Relaxed structures: I4/mmm Cs2HgO2(101) on P3221 SiO2(01-11)

3 cells of Cs2HgO2(101) on 3 of SiO2(01-11), with [1-3-1] along [10-1-1]; the film is strained by +4.7% and −3.9% in the plane and +0.7% along its normal. The learned potential PET-MAD placed the film on the substrate, for up to three pairs of terminations. DFT then relaxed up to 6 Å on each side of the interface, with the rest of the substrate held and the rest of the film rigid, and the same atoms of each slab alone.

The interface (30 Cs, 15 Hg, 138 O and 54 Si atoms), relaxed in r2SCAN+rVV10:
237
Lattice="7.311 6.8404 0 -7.311 6.8404 0 0 0 53.76" pbc="T T F"
O -1.329 5.478 6.727
O 3.545 5.478 6.727
O 1.108 12.318 6.727
O -3.066 3.472 7.526
O 1.808 3.472 7.526
O -0.629 10.313 7.526
Si -2.143 4.816 7.841
Si 2.731 4.816 7.841
Si 0.294 11.656 7.841
O -0.113 1.616 7.991
O -2.55 8.456 7.991
O 2.324 8.456 7.991
Si 1.31 2.265 8.411
Si -1.127 9.106 8.411
Si 3.747 9.106 8.411
O -5.008 7.83 8.54
O -0.134 7.83 8.54
O 4.74 7.83 8.54
O -3.228 5.864 8.63
O 1.646 5.864 8.63
O -0.791 12.705 8.63
Si -3.504 7.403 8.696
Si 1.37 7.403 8.696
Si 6.244 7.403 8.696
O -1.294 4.306 9.199
O 3.58 4.306 9.199
O 1.143 11.146 9.199
O 1.1 2.708 9.972
O -1.337 9.549 9.972
O 3.537 9.549 9.972
O -0.722 0.84 10.642
O -3.159 7.68 10.642
O 1.715 7.68 10.642
Si -1.28 4.703 10.73
Si 3.594 4.703 10.73
Si 1.157 11.543 10.73
O -5.162 5.973 11.014
O -0.288 5.973 11.014
O 4.586 5.973 11.014
Si 0.173 2.236 11.164
Si -2.264 9.077 11.164
Si 2.61 9.077 11.164
O -2.695 5.136 11.365
O 2.179 5.136 11.365
O -0.258 11.976 11.365
O -0.857 3.386 11.593
Si -3.714 6.329 11.584
Si 1.16 6.329 11.584
Si 6.034 6.329 11.584
O -3.294 10.226 11.593
O 1.58 10.226 11.593
O 1.107 1.922 12.419
O -1.33 8.762 12.419
O 3.544 8.762 12.419
O -3.767 6.646 13.16
O 1.107 6.646 13.16
O 5.981 6.646 13.16
Si 1.132 2.183 14.015
Si -1.305 9.024 14.015
Si 3.569 9.024 14.015
O -0.762 5.115 14.163
O 4.112 5.115 14.163
O 1.675 11.955 14.163
O -2.782 3.445 14.335
O 2.092 3.444 14.335
O -0.345 10.285 14.335
Si -4.701 6.402 14.45
Si 0.173 6.402 14.45
Si 5.047 6.402 14.45
O -0.345 2.519 14.565
O -2.782 9.36 14.565
O 2.092 9.36 14.565
O -5.636 7.689 14.738
O -0.762 7.689 14.738
O 4.112 7.689 14.738
Si -1.305 3.78 14.886
Si 3.569 3.78 14.886
Si 1.132 10.621 14.886
O -3.767 6.158 15.741
O 1.107 6.158 15.741
O 5.981 6.158 15.741
O -1.33 4.042 16.482
O 3.544 4.042 16.482
O 1.107 10.882 16.482
Si -3.742 6.419 17.336
Si 1.132 6.419 17.336
Si 6.006 6.419 17.336
O 1.675 2.51 17.485
O -0.762 9.351 17.485
O 4.112 9.351 17.485
O -0.345 0.84 17.657
O -2.782 7.68 17.657
O 2.092 7.68 17.657
Si -2.264 3.797 17.772
Si 2.61 3.797 17.772
Si 0.173 10.638 17.772
O -5.219 6.755 17.887
O -0.345 6.755 17.887
O 4.529 6.755 17.887
O -3.199 5.085 18.059
O 1.675 5.085 18.059
O -0.762 11.925 18.059
Si 1.132 1.176 18.207
Si -1.305 8.016 18.207
Si 3.569 8.016 18.207
O -1.33 3.553 19.062
O 3.544 3.553 19.062
O 1.107 10.393 19.062
O 1.107 1.437 19.803
O -1.33 8.277 19.803
O 3.544 8.277 19.803
Si -1.299 3.876 20.645
Si 3.593 3.873 20.645
O 1.636 6.734 20.626
O 6.457 6.81 20.628
Si 1.159 10.661 20.659
O -3.21 6.793 20.819
O -5.169 5.068 20.922
O -0.26 5.051 20.872
O 4.59 5.087 20.868
Si 0.176 1.112 21.061
Si -2.17 7.972 21.128
Si 2.555 7.996 21.053
O -2.747 4.203 21.218
O 2.135 4.168 21.224
O -0.324 11.043 21.157
O 1.669 9.309 21.361
Si 1.167 5.469 21.516
Si -1.271 12.314 21.469
O -0.752 2.502 21.579
Si -3.753 5.449 21.589
O -3.138 9.367 21.595
O -6.187 7.526 22.253
O 3.395 7.576 22.341
O -1.122 7.717 22.286
O 6.084 5.864 23.008
O -3.782 5.773 23.129
O 1.138 5.824 23.061
Si -1.114 2.784 23.468
O -0.844 4.322 23.547
Si -3.474 9.635 23.476
O 4.128 4.33 23.568
O 2.322 2.405 23.678
O 4.697 9.235 23.724
Si -6.001 7.983 23.815
Si -1.018 8.012 23.905
Si 3.647 7.984 23.897
O -0.015 9.209 24.148
O -0.137 1.763 24.196
O -2.54 8.569 24.192
O 1.765 11.054 24.193
Si 5.211 5.388 24.343
Si 0.235 5.338 24.393
Si -4.55 5.45 24.591
O 4.309 6.736 24.643
O -0.7 6.67 24.689
O -5.522 6.808 24.735
O 2.398 8.532 24.697
Si 1.288 9.725 25.001
O 0.961 4.646 25.547
O -1.385 11.589 25.539
O -3.574 5.273 25.765
O 1.131 9.852 26.566
Cs -2.19 3.341 27.182
Cs -3.28 7.708 27.388
Cs 3.695 5.694 27.51
Hg -0.495 10.161 27.775
O -5.675 7.85 28.658
Hg -0.289 0.994 28.941
O -1.945 10.288 29.041
Hg -0.415 5.707 29.105
O 1.504 5.861 29.081
O -2.373 5.503 29.222
O 5.074 7.895 29.247
Cs -5.032 5.306 29.812
Cs 2.529 3.359 30.213
Cs 2.47 8.136 30.284
Cs 5.436 5.64 31.462
Cs -1.915 7.948 31.481
Cs -1.857 3.367 31.563
O 2.759 10.567 32.282
O 2.793 6.01 32.372
O -4.514 8.25 32.384
Hg 0.935 1.137 32.93
Hg 0.935 5.697 32.93
Hg 0.935 10.257 32.93
O -0.861 5.288 33.607
O 6.45 7.568 33.607
O -0.861 9.848 33.607
Cs 3.711 3.49 34.319
Cs -3.6 5.77 34.319
Cs 3.711 8.05 34.319
Cs -0.642 3.331 35.741
Cs -0.641 7.891 35.741
Cs -0.641 12.451 35.741
O -3.375 3.806 36.456
O 3.936 6.086 36.456
O -3.375 8.366 36.456
Hg 2.135 5.697 37.133
Hg -5.176 7.977 37.133
Hg 2.135 10.257 37.133
O 0.338 0.727 37.809
O 0.338 5.288 37.809
O 0.338 9.848 37.809
Cs -2.401 5.77 38.521
Cs 4.91 8.05 38.521
Cs -2.401 10.331 38.521
Cs 0.558 3.331 39.943
Cs 0.558 7.891 39.943
Cs 0.558 12.451 39.943
O -2.175 3.806 40.658
O 5.136 6.086 40.658
O -2.175 8.366 40.658
Hg 3.334 5.697 41.335
Hg -3.977 7.977 41.335
Hg 3.334 10.257 41.335
O 1.538 5.288 42.012
O -5.774 7.568 42.012
O 1.538 9.848 42.012
Cs -1.114 1.055 42.878
Cs -1.114 5.615 42.878
Cs -1.114 10.176 42.878
Cs 1.922 3.225 44.173
Cs -5.389 5.505 44.173
Cs 1.922 7.785 44.173
O -0.724 3.401 45.31
O -0.724 7.961 45.31
O -0.724 12.522 45.31
Hg -2.665 3.292 45.683
Hg 4.646 5.572 45.683
Hg -2.665 7.852 45.683
O 2.726 5.449 45.973
O -4.585 7.729 45.973
O 2.726 10.009 45.973
Cs 0.256 1.088 47.03
Cs 0.256 5.648 47.03
Cs 0.256 10.209 47.03

The strained slab of I4/mmm Cs2HgO2(101) alone (30 Cs, 15 Hg and 30 O atoms), relaxed in r2SCAN+rVV10:
75
Lattice="7.311 6.8404 0 -7.311 6.8404 0 0 0 33.6" pbc="T T F"
Cs -3.228 3.552 7.019
Cs 4.083 5.829 7.02
Cs -3.228 8.114 7.022
O 1.598 5.935 8.02
O -5.713 8.218 8.023
O 1.598 10.499 8.02
Hg -0.322 1.307 8.323
Hg -0.322 5.867 8.323
Hg -0.321 10.43 8.326
O -2.265 5.801 8.679
O 5.045 8.079 8.678
O -2.264 10.362 8.686
Cs 2.388 3.628 9.814
Cs -4.921 5.907 9.813
Cs 2.388 8.187 9.81
Cs -1.892 3.555 11.082
Cs 5.419 5.838 11.078
Cs -1.892 8.12 11.078
O 2.781 6.082 11.972
O -4.53 8.362 11.973
O 2.781 10.642 11.972
Hg 0.935 1.252 12.578
Hg 0.935 5.812 12.578
Hg 0.935 10.373 12.578
O -0.861 0.843 13.255
O -0.861 5.403 13.255
O -0.861 9.963 13.255
Cs 3.711 3.606 13.967
Cs -3.6 5.886 13.967
Cs 3.711 8.166 13.967
Cs -0.642 3.446 15.389
Cs -0.642 8.007 15.389
Cs -0.642 12.567 15.389
O -3.375 3.921 16.104
O 3.936 6.201 16.104
O -3.375 8.481 16.104
Hg 2.134 5.812 16.78
Hg -5.177 8.093 16.78
Hg 2.134 10.373 16.78
O 0.338 0.843 17.457
O 0.338 5.403 17.457
O 0.338 9.963 17.457
Cs -2.401 5.886 18.169
Cs 4.91 8.166 18.169
Cs -2.401 10.446 18.169
Cs 0.557 3.446 19.591
Cs 0.557 8.007 19.591
Cs 0.557 12.567 19.591
O -2.176 3.921 20.306
O 5.135 6.201 20.306
O -2.176 8.481 20.306
Hg 3.334 5.812 20.983
Hg -3.977 8.093 20.983
Hg 3.334 10.373 20.983
O 1.537 5.403 21.659
O -5.774 7.683 21.659
O 1.537 9.963 21.659
Cs -1.114 1.171 22.526
Cs -1.114 5.731 22.526
Cs -1.114 10.291 22.526
Cs 1.921 3.34 23.821
Cs -5.39 5.62 23.821
Cs 1.921 7.901 23.821
O -0.725 3.517 24.958
O -0.725 8.077 24.958
O -0.725 12.637 24.958
Hg -2.665 3.407 25.331
Hg 4.646 5.687 25.331
Hg -2.665 7.967 25.331
O 2.726 5.564 25.621
O -4.585 7.845 25.621
O 2.726 10.125 25.621
Cs 0.255 1.204 26.678
Cs 0.255 5.764 26.678
Cs 0.255 10.324 26.678
